Relaxed structures from a DFT study of interstitial N at the coincidence interface of tetragonal WSi2(110) with Si-terminated 3C-SiC(111)

They can include metastable forms and reference structures, such as a clean host or a free molecule. Learned potentials proposed many of the starting structures, and made any amorphous part.

A periodic cell (C36NSi84W24), relaxed in r2SCAN with the first 30 atoms held:
145
Lattice="9.0288 0 0 4.4595 7.8506 0 -0.4558 -0.2653 24.1476" pbc="T T T"
Si -0.055 -0.036 20.827
Si 7.448 2.585 20.827
Si 1.467 2.605 20.884
Si 4.468 2.589 20.877
Si 2.936 5.221 20.877
Si 5.922 5.197 20.877
Si 2.953 -0.04 21.004
Si 5.972 -0.029 20.993
Si 8.93 5.203 21.004
C 8.975 1.719 21.373
C 4.418 4.322 21.438
C 2.96 1.753 21.627
C 5.986 1.76 21.574
C 7.391 4.273 21.568
C 10.493 4.323 21.627
C 5.844 6.931 21.568
C 8.92 6.942 21.581
C 11.993 6.951 21.574
Si 8.912 1.683 23.246
Si 4.374 4.296 23.319
Si 4.36 1.635 23.593
W 6.633 2.965 23.634
Si 11.082 5.598 23.593
W 4.332 6.918 23.634
Si 2.108 0.339 23.692
Si 6.671 0.378 23.738
W 2.113 2.98 23.669
Si 8.842 4.28 23.692
Si 6.616 5.601 23.697
W 8.863 6.909 23.809
Si 1.427 -0.013 1.736
Si 5.953 2.615 1.715
Si 10.476 2.603 1.685
Si 3.673 3.898 1.683
Si 8.191 3.878 1.737
Si 3.683 6.514 1.716
Si 5.977 -0.015 1.801
W 3.705 1.286 1.792
W 8.221 1.291 1.799
W 5.928 5.21 1.774
W 10.447 5.216 1.792
Si 8.177 6.52 1.802
Si 2.58 0.647 4.01
Si 7.106 0.65 4.011
Si 4.816 1.947 4.011
Si 9.335 1.947 4.019
W 2.555 3.257 4.017
W 7.069 3.257 4.024
Si 4.805 4.566 3.999
Si 9.325 4.568 4.008
Si 7.037 5.866 4.005
Si 11.561 5.87 4.012
W 4.786 7.18 4.022
W 9.301 7.184 4.043
Si 1.442 -0.006 6.274
Si 5.958 -0.004 6.294
W 3.691 1.305 6.273
W 8.212 1.299 6.275
Si 1.43 2.616 6.286
Si 5.946 2.61 6.275
Si 3.659 3.91 6.278
Si 8.188 3.914 6.274
W 5.921 5.226 6.259
W 10.439 5.226 6.273
Si 3.659 6.539 6.274
Si 8.182 6.544 6.283
W 2.53 3.271 8.536
W 7.056 3.275 8.481
Si 4.773 4.571 8.501
Si 7.057 5.899 8.504
W 4.774 7.202 8.496
W 9.3 7.21 8.525
Si 2.56 0.676 8.559
Si 7.083 0.662 8.585
Si 4.797 1.959 8.578
Si 9.328 1.959 8.591
Si 9.318 4.59 8.568
Si 11.539 5.907 8.555
W 5.949 5.193 10.597
W 8.094 1.474 10.741
Si 1.511 -0.116 10.805
W 3.652 1.294 10.816
Si 5.904 2.683 10.806
Si 3.66 3.899 10.795
Si 8.166 3.977 10.779
W 10.461 5.277 10.81
Si 3.741 6.462 10.8
Si 8.179 6.513 10.791
Si 5.896 0.049 10.975
Si 1.404 2.704 11.054
N -0.023 0.005 11.816
Si 5.963 5.196 13.158
Si 3.024 0.042 13.311
Si 4.399 2.517 13.267
Si 7.508 2.523 13.265
Si 2.836 5.2 13.273
Si 9.061 5.223 13.282
Si 6.001 -0.007 13.366
Si -0.006 -0.051 13.538
Si 1.435 2.578 13.459
C 4.418 4.321 13.829
C 7.5 4.318 13.848
C 5.958 1.736 13.957
C 5.997 6.923 13.967
C 11.94 6.931 14.005
C 8.96 6.957 13.977
C 2.942 1.722 14.08
C 8.976 1.691 14.078
C 10.462 4.311 14.079
Si 5.96 1.72 15.844
Si 4.434 4.327 15.766
Si 7.479 4.327 15.792
Si 2.96 1.714 15.926
Si 8.976 1.711 15.931
Si 10.467 4.327 15.925
Si 5.972 6.932 15.855
Si 8.948 6.947 15.867
Si 11.935 6.934 15.883
C 5.951 3.474 16.428
C 1.464 0.822 16.532
C 4.475 0.831 16.527
C 7.454 0.832 16.503
C 2.965 3.467 16.512
C 8.957 3.46 16.525
C 4.439 6.06 16.45
C 7.463 6.057 16.505
C 10.439 6.076 16.543
Si 5.949 3.465 18.329
Si 4.43 6.067 18.341
Si 1.461 0.834 18.398
Si 4.467 0.824 18.417
Si 7.457 0.833 18.375
Si 2.957 3.466 18.376
Si 8.959 3.462 18.394
Si 7.451 6.07 18.406
Si 10.431 6.081 18.426
C -0.055 -0.044 18.966
C 1.46 2.594 19.007
C 4.458 2.575 19.001
C 7.444 2.584 18.964
C 2.921 5.21 19.007
C 5.937 5.2 18.993
C 2.952 -0.035 19.079
C 5.978 -0.03 19.083
C 8.943 5.183 19.087

A periodic cell (C36NSi84W24), relaxed in r2SCAN with the first 30 atoms held:
145
Lattice="9.0288 0 0 4.4595 7.8506 0 -0.4558 -0.2653 24.1476" pbc="T T T"
Si -0.055 -0.036 20.827
Si 7.448 2.585 20.827
Si 1.467 2.605 20.884
Si 4.468 2.589 20.877
Si 2.936 5.221 20.877
Si 5.922 5.197 20.877
Si 2.953 -0.04 21.004
Si 5.972 -0.029 20.993
Si 8.93 5.203 21.004
C 8.975 1.719 21.373
C 4.418 4.322 21.438
C 2.96 1.753 21.627
C 5.986 1.76 21.574
C 7.391 4.273 21.568
C 10.493 4.323 21.627
C 5.844 6.931 21.568
C 8.92 6.942 21.581
C 11.993 6.951 21.574
Si 8.912 1.683 23.246
Si 4.374 4.296 23.319
Si 4.36 1.635 23.593
W 6.633 2.965 23.634
Si 11.082 5.598 23.593
W 4.332 6.918 23.634
Si 2.108 0.339 23.692
Si 6.671 0.378 23.738
W 2.113 2.98 23.669
Si 8.842 4.28 23.692
Si 6.616 5.601 23.697
W 8.863 6.909 23.809
Si 1.435 -0.007 1.739
Si 5.961 2.623 1.718
Si 10.485 2.61 1.689
Si 3.681 3.905 1.682
Si 8.201 3.885 1.739
Si 3.692 6.521 1.72
Si 5.984 -0.01 1.803
W 3.714 1.293 1.797
W 8.23 1.298 1.803
W 5.938 5.219 1.78
W 10.456 5.223 1.798
Si 8.187 6.527 1.805
Si 2.594 0.659 4.011
Si 7.122 0.664 4.019
Si 4.832 1.961 4.01
Si 9.35 1.96 4.024
W 2.571 3.271 4.03
W 7.088 3.271 4.029
Si 4.823 4.581 4.004
Si 9.343 4.583 4.015
Si 7.055 5.88 4.01
Si 11.577 5.883 4.016
W 4.801 7.194 4.033
W 9.318 7.196 4.057
Si 1.465 0.011 6.292
Si 5.98 0.014 6.307
W 3.721 1.318 6.282
W 8.239 1.312 6.286
Si 1.454 2.633 6.289
Si 5.978 2.632 6.27
Si 3.688 3.927 6.271
Si 8.213 3.936 6.28
W 5.943 5.251 6.263
W 10.458 5.255 6.296
Si 3.688 6.558 6.288
Si 8.203 6.567 6.301
Si 4.868 2.003 8.519
W 2.563 3.306 8.519
W 7.105 3.286 8.487
Si 4.809 4.589 8.492
Si 7.074 5.914 8.531
Si 2.6 0.71 8.554
Si 7.131 0.689 8.613
Si 9.362 1.986 8.615
Si 9.343 4.598 8.583
Si 11.567 5.912 8.582
W 4.831 7.234 8.558
W 9.327 7.234 8.591
W 5.91 5.216 10.607
W 3.791 1.513 10.699
W 8.243 1.32 10.799
Si 5.964 2.696 10.793
Si 8.19 3.894 10.789
Si 3.686 3.976 10.786
W 10.433 5.263 10.825
Si 8.174 6.376 10.812
Si 3.652 6.51 10.795
Si 1.329 -0.097 10.942
Si 6.008 0.058 10.976
Si 1.462 2.69 11.065
N 2.998 -0.081 11.736
Si 4.392 2.491 13.241
Si 5.92 5.165 13.164
Si -0.085 -0.004 13.316
Si 5.945 -0.033 13.35
Si 7.488 2.504 13.258
Si 2.815 5.176 13.259
Si 9.043 5.183 13.303
Si 2.946 -0.083 13.495
Si 1.445 2.555 13.451
C 4.387 4.287 13.831
C 7.468 4.3 13.852
C 11.916 6.922 13.943
C 5.946 1.709 13.951
C 5.873 6.898 13.962
C 8.936 6.912 14.015
C 2.938 1.656 14.054
C 8.966 1.691 14.053
C 10.456 4.283 14.085
Si 5.948 1.701 15.837
Si 4.412 4.303 15.764
Si 7.454 4.312 15.793
Si 11.925 6.924 15.845
Si 2.949 1.687 15.915
Si 8.962 1.694 15.912
Si 10.453 4.307 15.925
Si 5.895 6.916 15.854
Si 8.934 6.922 15.893
C 5.931 3.455 16.427
C 1.443 0.807 16.523
C 4.464 0.813 16.529
C 7.444 0.814 16.489
C 2.947 3.438 16.506
C 8.938 3.446 16.518
C 4.398 6.033 16.458
C 7.422 6.05 16.49
C 10.433 6.059 16.536
Si 5.937 3.454 18.328
Si 4.41 6.054 18.344
Si 1.448 0.826 18.393
Si 4.458 0.815 18.418
Si 7.449 0.822 18.367
Si 2.946 3.451 18.374
Si 8.947 3.453 18.389
Si 7.43 6.063 18.4
Si 10.424 6.071 18.423
C -0.065 -0.054 18.963
C 1.447 2.585 19.004
C 4.448 2.566 19.002
C 7.435 2.574 18.961
C 2.908 5.195 19.009
C 5.922 5.19 18.991
C 2.941 -0.042 19.075
C 5.971 -0.039 19.08
C 8.93 5.178 19.078

A periodic cell (C36NSi84W24), relaxed in r2SCAN with the first 30 atoms held:
145
Lattice="9.0288 0 0 4.4595 7.8506 0 -0.4558 -0.2653 24.1476" pbc="T T T"
Si -0.055 -0.036 20.827
Si 7.448 2.585 20.827
Si 1.467 2.605 20.884
Si 4.468 2.589 20.877
Si 2.936 5.221 20.877
Si 5.922 5.197 20.877
Si 2.953 -0.04 21.004
Si 5.972 -0.029 20.993
Si 8.93 5.203 21.004
C 8.975 1.719 21.373
C 4.418 4.322 21.438
C 2.96 1.753 21.627
C 5.986 1.76 21.574
C 7.391 4.273 21.568
C 10.493 4.323 21.627
C 5.844 6.931 21.568
C 8.92 6.942 21.581
C 11.993 6.951 21.574
Si 8.912 1.683 23.246
Si 4.374 4.296 23.319
Si 4.36 1.635 23.593
W 6.633 2.965 23.634
Si 11.082 5.598 23.593
W 4.332 6.918 23.634
Si 2.108 0.339 23.692
Si 6.671 0.378 23.738
W 2.113 2.98 23.669
Si 8.842 4.28 23.692
Si 6.616 5.601 23.697
W 8.863 6.909 23.809
Si 1.449 2.583 1.687
Si 5.954 2.594 1.718
Si 3.672 3.877 1.686
Si 8.193 3.857 1.74
Si 3.683 6.493 1.717
Si 5.887 7.816 1.738
W 3.705 1.266 1.797
W 8.221 1.269 1.806
W 5.927 5.189 1.778
W 10.446 5.195 1.797
Si 8.179 6.499 1.802
Si 10.437 7.814 1.803
Si 2.581 0.605 4.007
Si 7.107 0.61 4.016
Si 4.819 1.907 4.014
Si 9.335 1.908 4.028
W 2.556 3.216 4.033
W 7.07 3.218 4.032
Si 4.805 4.525 4.003
Si 9.328 4.527 4.014
Si 7.037 5.824 4.009
Si 11.561 5.827 4.017
W 4.783 7.139 4.028
W 9.303 7.142 4.054
Si 5.964 -0.068 6.298
W 3.69 1.249 6.282
W 8.209 1.25 6.282
Si 1.438 2.552 6.299
Si 5.949 2.551 6.287
Si 3.667 3.844 6.293
Si 8.186 3.854 6.29
W 5.925 5.162 6.263
W 10.448 5.154 6.297
Si 3.66 6.477 6.28
Si 8.182 6.484 6.278
Si 5.894 7.781 6.271
Si 2.547 0.56 8.518
W 7.043 3.185 8.542
Si 4.793 4.496 8.527
Si 7.062 5.823 8.499
W 4.766 7.125 8.49
W 9.312 7.111 8.517
Si 7.083 0.585 8.614
Si 4.813 1.853 8.55
Si 9.316 1.879 8.607
W 2.543 3.178 8.604
Si 9.332 4.507 8.579
Si 11.554 5.816 8.593
W 5.959 5.202 10.609
W 3.627 1.036 10.705
Si 1.446 -0.114 10.765
W 8.172 1.246 10.791
Si 8.234 3.898 10.774
Si 3.683 4.037 10.812
W 10.464 5.163 10.837
Si 8.161 6.425 10.813
Si 3.707 6.517 10.814
Si 6.079 2.7 10.941
Si 1.407 2.502 11.02
Si 10.416 7.728 10.995
N 4.396 2.639 11.724
Si 5.972 5.26 13.167
Si -0.064 0.057 13.258
Si 3.054 0.069 13.263
Si 7.52 2.565 13.287
Si 2.865 5.237 13.303
Si 9.068 5.242 13.286
Si 5.979 0.001 13.368
Si 1.501 2.623 13.427
Si 4.473 2.658 13.478
C 4.453 4.423 13.935
C 7.5 4.359 13.857
C 5.957 7.025 13.854
C 5.989 1.753 13.982
C 9.015 1.752 14.025
C 8.954 6.971 13.99
C 11.96 6.984 13.961
C 3.002 1.763 14.06
C 10.485 4.343 14.08
Si 4.454 4.392 15.824
Si 7.481 4.36 15.797
Si 5.951 6.995 15.791
Si 2.983 1.745 15.917
Si 5.983 1.739 15.871
Si 8.998 1.746 15.897
Si 10.481 4.359 15.924
Si 8.952 6.97 15.864
Si 11.959 6.974 15.851
C 5.962 3.499 16.446
C 1.478 0.864 16.509
C 4.488 0.854 16.53
C 7.483 0.862 16.492
C 2.978 3.498 16.518
C 8.966 3.491 16.514
C 4.451 6.118 16.462
C 7.444 6.099 16.473
C 10.457 6.111 16.529
Si 5.957 3.48 18.34
Si 4.438 6.097 18.345
Si 4.474 0.839 18.418
Si 1.468 0.856 18.386
Si 7.471 0.851 18.37
Si 2.963 3.484 18.381
Si 8.964 3.481 18.388
Si 7.445 6.093 18.39
Si 10.44 6.101 18.417
C -0.044 -0.021 18.967
C 1.463 2.611 19.004
C 4.462 2.589 19.003
C 7.453 2.599 18.964
C 2.928 5.228 19.005
C 5.94 5.217 18.993
C 2.955 -0.018 19.072
C 5.987 -0.013 19.078
C 8.944 5.204 19.072

A periodic cell (C36NSi84W24), relaxed in r2SCAN with the first 30 atoms held:
145
Lattice="9.0288 0 0 4.4595 7.8506 0 -0.4558 -0.2653 24.1476" pbc="T T T"
Si -0.055 -0.036 20.827
Si 7.448 2.585 20.827
Si 1.467 2.605 20.884
Si 4.468 2.589 20.877
Si 2.936 5.221 20.877
Si 5.922 5.197 20.877
Si 2.953 -0.04 21.004
Si 5.972 -0.029 20.993
Si 8.93 5.203 21.004
C 8.975 1.719 21.373
C 4.418 4.322 21.438
C 2.96 1.753 21.627
C 5.986 1.76 21.574
C 7.391 4.273 21.568
C 10.493 4.323 21.627
C 5.844 6.931 21.568
C 8.92 6.942 21.581
C 11.993 6.951 21.574
Si 8.912 1.683 23.246
Si 4.374 4.296 23.319
Si 4.36 1.635 23.593
W 6.633 2.965 23.634
Si 11.082 5.598 23.593
W 4.332 6.918 23.634
Si 2.108 0.339 23.692
Si 6.671 0.378 23.738
W 2.113 2.98 23.669
Si 8.842 4.28 23.692
Si 6.616 5.601 23.697
W 8.863 6.909 23.809
Si 5.942 2.6 1.713
Si 10.467 2.588 1.679
Si 3.664 3.883 1.682
Si 8.181 3.862 1.736
Si 3.673 6.499 1.713
Si 5.877 7.821 1.736
W 3.694 1.27 1.795
W 8.209 1.273 1.803
W 5.917 5.195 1.776
W 10.435 5.199 1.795
Si 8.169 6.505 1.798
Si 10.424 7.818 1.8
Si 2.563 0.615 4.006
Si 7.081 0.618 4
Si 4.795 1.915 4.012
Si 9.311 1.915 4.011
W 2.535 3.227 4.019
W 7.047 3.229 4.029
Si 4.79 4.539 3.993
Si 9.307 4.54 4.006
Si 7.018 5.835 4.004
Si 11.54 5.839 4.012
W 4.766 7.148 4.029
W 9.281 7.152 4.05
Si 1.405 2.569 6.248
Si 3.639 3.869 6.247
Si 1.41 -0.06 6.275
Si 5.925 -0.056 6.299
W 3.665 1.259 6.293
W 8.17 1.251 6.264
Si 5.92 2.563 6.278
Si 8.15 3.871 6.275
W 5.898 5.184 6.275
W 10.411 5.18 6.293
Si 3.631 6.497 6.278
Si 8.159 6.5 6.287
Si 9.237 1.872 8.456
W 2.498 3.205 8.514
W 7.024 3.206 8.533
Si 4.768 4.526 8.475
Si 7.027 5.841 8.532
W 4.734 7.139 8.533
Si 2.54 0.594 8.555
Si 7.045 0.597 8.627
Si 4.773 1.889 8.588
Si 9.277 4.531 8.556
Si 11.507 5.833 8.588
W 9.266 7.144 8.576
Si 10.269 2.472 10.548
W 5.902 5.186 10.634
Si 3.682 3.894 10.653
Si 1.395 -0.102 10.791
W 8.171 1.252 10.791
Si 8.107 3.879 10.791
Si 8.133 6.484 10.829
W 3.611 1.303 10.877
Si 5.882 2.608 10.867
W 10.423 5.112 10.877
Si 3.65 6.442 10.867
Si 5.894 -0.073 11.014
N 2.169 3.014 11.88
Si 5.985 5.234 13.157
Si -0.015 0.084 13.26
Si 3.071 0.065 13.31
Si 4.509 2.522 13.334
Si 7.572 2.561 13.26
Si 2.898 5.291 13.335
Si 9.079 5.254 13.31
Si 6.022 0.001 13.367
Si 1.617 2.692 13.54
C 4.451 4.342 13.826
C 7.518 4.356 13.855
C 5.979 7.002 13.855
C 6.051 1.743 13.976
C 9.1 1.792 13.999
C 8.989 6.983 14.005
C 12.011 7.017 13.976
C 3.044 1.735 14.13
C 10.518 4.406 14.129
Si 4.462 4.348 15.779
Si 7.499 4.359 15.794
Si 5.972 6.983 15.794
Si 6.011 1.738 15.86
Si 9.036 1.755 15.888
Si 8.977 6.976 15.88
Si 11.987 6.984 15.861
Si 3.017 1.729 15.961
Si 10.5 4.384 15.961
C 5.978 3.495 16.431
C 4.469 6.088 16.431
C 1.496 0.851 16.516
C 4.525 0.853 16.55
C 7.518 0.871 16.486
C 2.992 3.492 16.524
C 8.986 3.496 16.516
C 7.467 6.097 16.475
C 10.483 6.129 16.55
Si 5.965 3.479 18.333
Si 4.449 6.084 18.333
Si 1.478 0.849 18.391
Si 4.493 0.838 18.43
Si 7.488 0.854 18.369
Si 2.974 3.482 18.387
Si 8.975 3.481 18.391
Si 7.457 6.091 18.393
Si 10.454 6.108 18.43
C -0.035 -0.032 18.961
C 1.472 2.607 19.003
C 4.473 2.589 19.004
C 7.462 2.601 18.961
C 2.939 5.226 19.004
C 5.95 5.214 18.989
C 2.967 -0.019 19.073
C 6.005 -0.009 19.085
C 8.956 5.205 19.073

A periodic cell (C36NSi84W24), relaxed in r2SCAN with the first 30 atoms held:
145
Lattice="9.0288 0 0 4.4595 7.8506 0 -0.4558 -0.2653 24.1476" pbc="T T T"
Si -0.055 -0.036 20.827
Si 7.448 2.585 20.827
Si 1.467 2.605 20.884
Si 4.468 2.589 20.877
Si 2.936 5.221 20.877
Si 5.922 5.197 20.877
Si 2.953 -0.04 21.004
Si 5.972 -0.029 20.993
Si 8.93 5.203 21.004
C 8.975 1.719 21.373
C 4.418 4.322 21.438
C 2.96 1.753 21.627
C 5.986 1.76 21.574
C 7.391 4.273 21.568
C 10.493 4.323 21.627
C 5.844 6.931 21.568
C 8.92 6.942 21.581
C 11.993 6.951 21.574
Si 8.912 1.683 23.246
Si 4.374 4.296 23.319
Si 4.36 1.635 23.593
W 6.633 2.965 23.634
Si 11.082 5.598 23.593
W 4.332 6.918 23.634
Si 2.108 0.339 23.692
Si 6.671 0.378 23.738
W 2.113 2.98 23.669
Si 8.842 4.28 23.692
Si 6.616 5.601 23.697
W 8.863 6.909 23.809
Si 1.477 2.573 1.687
Si 5.983 2.584 1.718
Si 8.221 3.846 1.738
Si 3.702 3.868 1.681
Si 3.712 6.482 1.716
Si 5.916 7.805 1.74
W 3.734 1.258 1.799
W 8.251 1.257 1.805
W 5.959 5.181 1.783
W 10.475 5.186 1.797
Si 8.209 6.489 1.804
Si 10.463 7.802 1.801
Si 2.639 0.588 4.013
Si 7.16 0.591 4.014
Si 4.872 1.888 4.014
Si 9.387 1.888 4.017
W 2.612 3.2 4.028
W 7.125 3.202 4.034
Si 4.866 4.511 4.001
Si 9.385 4.512 4.012
Si 7.094 5.807 4.011
Si 11.616 5.812 4.012
W 4.842 7.122 4.036
W 9.357 7.127 4.058
W 3.778 1.219 6.303
W 8.284 1.219 6.287
Si 1.516 2.529 6.273
Si 6.034 2.527 6.283
Si 3.749 3.832 6.253
Si 8.267 3.831 6.276
W 6.012 5.137 6.288
W 10.523 5.143 6.297
Si 3.743 6.456 6.286
Si 8.272 6.459 6.297
Si 5.977 7.752 6.276
Si 10.498 7.755 6.308
Si 9.409 1.836 8.532
W 2.649 3.158 8.526
Si 4.89 4.47 8.512
Si 7.157 5.786 8.534
W 4.869 7.088 8.524
Si 2.69 0.529 8.552
Si 7.197 0.554 8.623
Si 4.931 1.841 8.576
W 7.181 3.154 8.552
Si 9.435 4.476 8.56
Si 11.65 5.776 8.593
W 9.409 7.094 8.598
Si 1.681 2.239 10.589
Si 8.24 3.926 10.728
W 6.014 5.127 10.653
W 3.815 1.199 10.847
W 8.386 1.164 10.832
Si 3.792 3.809 10.788
W 10.571 5.099 10.847
Si 3.781 6.423 10.811
Si 6.021 7.653 10.805
Si 6.099 2.553 10.874
Si 8.272 6.423 10.873
Si 10.576 7.693 11.014
N 9.695 3.055 11.746
Si 4.316 2.547 13.247
Si 5.891 5.248 13.166
Si -0.127 0.067 13.273
Si 2.965 0.115 13.28
Si 7.368 2.566 13.346
Si 11.834 5.241 13.271
Si 5.941 0.004 13.362
Si 8.957 5.333 13.364
Si 10.278 2.715 13.485
C 4.368 4.349 13.832
C 7.428 4.37 13.865
C 5.889 7.017 13.854
C 5.855 1.747 13.97
C 2.795 1.817 14.008
C 8.879 7.043 14.012
C 11.906 6.978 13.972
C 8.866 1.755 14.073
C 10.387 4.417 14.091
Si 4.392 4.357 15.764
Si 7.425 4.367 15.818
Si 5.894 6.993 15.791
Si 5.9 1.744 15.859
Si 8.911 1.742 15.928
Si 2.88 1.769 15.887
Si 10.417 4.388 15.939
Si 8.892 6.998 15.886
Si 11.905 6.974 15.851
C 5.904 3.5 16.432
C 4.399 6.093 16.429
C 1.405 0.862 16.507
C 4.399 0.883 16.515
C 7.401 0.86 16.5
C 2.914 3.509 16.5
C 8.912 3.497 16.523
C 7.393 6.108 16.477
C 10.398 6.131 16.54
Si 5.921 3.483 18.334
Si 4.405 6.088 18.33
Si 1.429 0.856 18.385
Si 4.428 0.852 18.414
Si 7.427 0.851 18.375
Si 2.928 3.488 18.372
Si 8.932 3.484 18.396
Si 7.412 6.097 18.396
Si 10.406 6.11 18.425
C -0.08 -0.027 18.957
C 1.435 2.612 18.999
C 4.43 2.597 18.998
C 7.421 2.601 18.961
C 2.897 5.231 18.999
C 5.911 5.217 18.988
C 2.921 -0.014 19.07
C 5.946 -0.006 19.077
C 8.915 5.208 19.074

A periodic cell (C36NSi84W24), relaxed in r2SCAN with the first 30 atoms held:
145
Lattice="9.0288 0 0 4.4595 7.8506 0 -0.4558 -0.2653 24.1476" pbc="T T T"
Si -0.055 -0.036 20.827
Si 7.448 2.585 20.827
Si 1.467 2.605 20.884
Si 4.468 2.589 20.877
Si 2.936 5.221 20.877
Si 5.922 5.197 20.877
Si 2.953 -0.04 21.004
Si 5.972 -0.029 20.993
Si 8.93 5.203 21.004
C 8.975 1.719 21.373
C 4.418 4.322 21.438
C 2.96 1.753 21.627
C 5.986 1.76 21.574
C 7.391 4.273 21.568
C 10.493 4.323 21.627
C 5.844 6.931 21.568
C 8.92 6.942 21.581
C 11.993 6.951 21.574
Si 8.912 1.683 23.246
Si 4.374 4.296 23.319
Si 4.36 1.635 23.593
W 6.633 2.965 23.634
Si 11.082 5.598 23.593
W 4.332 6.918 23.634
Si 2.108 0.339 23.692
Si 6.671 0.378 23.738
W 2.113 2.98 23.669
Si 8.842 4.28 23.692
Si 6.616 5.601 23.697
W 8.863 6.909 23.809
Si 1.464 2.545 1.683
Si 5.97 2.554 1.717
Si 3.687 3.837 1.686
Si 8.208 3.815 1.736
Si 3.699 6.452 1.713
Si 5.903 7.775 1.738
W 3.718 1.228 1.798
W 8.238 1.226 1.807
W 5.942 5.148 1.778
W 10.46 5.156 1.796
Si 8.194 6.459 1.797
Si 10.452 7.773 1.8
Si 2.609 0.532 4.008
Si 7.138 0.537 4.009
Si 4.843 1.831 4.014
Si 9.366 1.834 4.019
W 2.583 3.143 4.032
W 7.096 3.144 4.031
Si 4.834 4.452 4.002
Si 9.356 4.452 4.009
Si 7.061 5.746 4.003
Si 11.589 5.751 4.011
W 4.814 7.065 4.033
W 9.329 7.068 4.049
W 3.733 1.135 6.293
W 8.256 1.145 6.283
Si 1.481 2.447 6.295
Si 5.99 2.445 6.276
Si 3.699 3.737 6.289
Si 8.227 3.743 6.284
W 5.964 5.045 6.284
W 10.479 5.053 6.301
Si 3.71 6.371 6.271
Si 8.213 6.368 6.253
Si 5.942 7.673 6.28
Si 10.459 7.673 6.276
Si 7.169 0.455 8.508
Si 4.84 4.356 8.531
Si 7.098 5.675 8.522
W 4.836 6.986 8.511
W 9.344 6.979 8.502
Si 2.628 0.449 8.573
Si 4.86 1.735 8.562
Si 9.38 1.745 8.616
W 2.592 3.048 8.603
W 7.118 3.035 8.567
Si 9.366 4.348 8.571
Si 11.615 5.638 8.553
Si 10.666 7.331 10.515
W 5.983 5.025 10.664
W 3.764 1.027 10.82
W 8.258 0.982 10.793
Si 5.935 2.501 10.765
Si 3.804 6.258 10.82
Si 8.204 6.29 10.782
Si 5.964 7.609 10.756
Si 3.706 3.666 10.885
Si 8.202 3.667 10.892
W 10.475 5.003 10.853
Si 1.498 2.295 11.084
N 5.974 0.762 11.642
Si 8.944 0.149 13.245
Si 5.95 5.319 13.184
Si 3.031 0.154 13.265
Si 9.074 5.322 13.287
Si 11.852 5.305 13.279
Si 5.983 0.201 13.38
Si 1.448 2.669 13.439
Si 4.363 2.698 13.357
Si 7.531 2.731 13.36
C 5.934 7.093 13.837
C 4.408 4.474 13.887
C 7.497 4.494 13.914
C 8.979 7.089 13.936
C 11.917 7.082 13.915
C 5.958 1.925 13.976
C 2.943 1.822 14.09
C 8.97 1.831 14.066
C 10.465 4.404 14.09
Si 4.428 4.432 15.801
Si 7.473 4.444 15.831
Si 8.951 7.048 15.847
Si 11.933 7.043 15.828
Si 5.934 7.058 15.781
Si 2.955 1.805 15.931
Si 5.959 1.842 15.877
Si 8.974 1.809 15.919
Si 10.464 4.416 15.932
C 4.428 6.17 16.424
C 1.454 0.915 16.517
C 4.476 0.924 16.52
C 7.451 0.925 16.484
C 2.961 3.552 16.521
C 5.947 3.582 16.458
C 8.951 3.552 16.532
C 7.44 6.182 16.469
C 10.442 6.171 16.518
Si 5.947 3.523 18.348
Si 4.424 6.129 18.329
Si 1.455 0.887 18.39
Si 4.466 0.877 18.416
Si 7.455 0.885 18.368
Si 2.953 3.517 18.384
Si 8.956 3.516 18.399
Si 7.441 6.138 18.392
Si 10.431 6.137 18.414
C -0.059 0.006 18.959
C 1.455 2.64 19.005
C 4.455 2.623 19.001
C 7.443 2.631 18.963
C 2.919 5.259 18.999
C 5.932 5.257 18.987
C 2.948 0.019 19.072
C 5.977 0.017 19.075
C 8.936 5.238 19.071
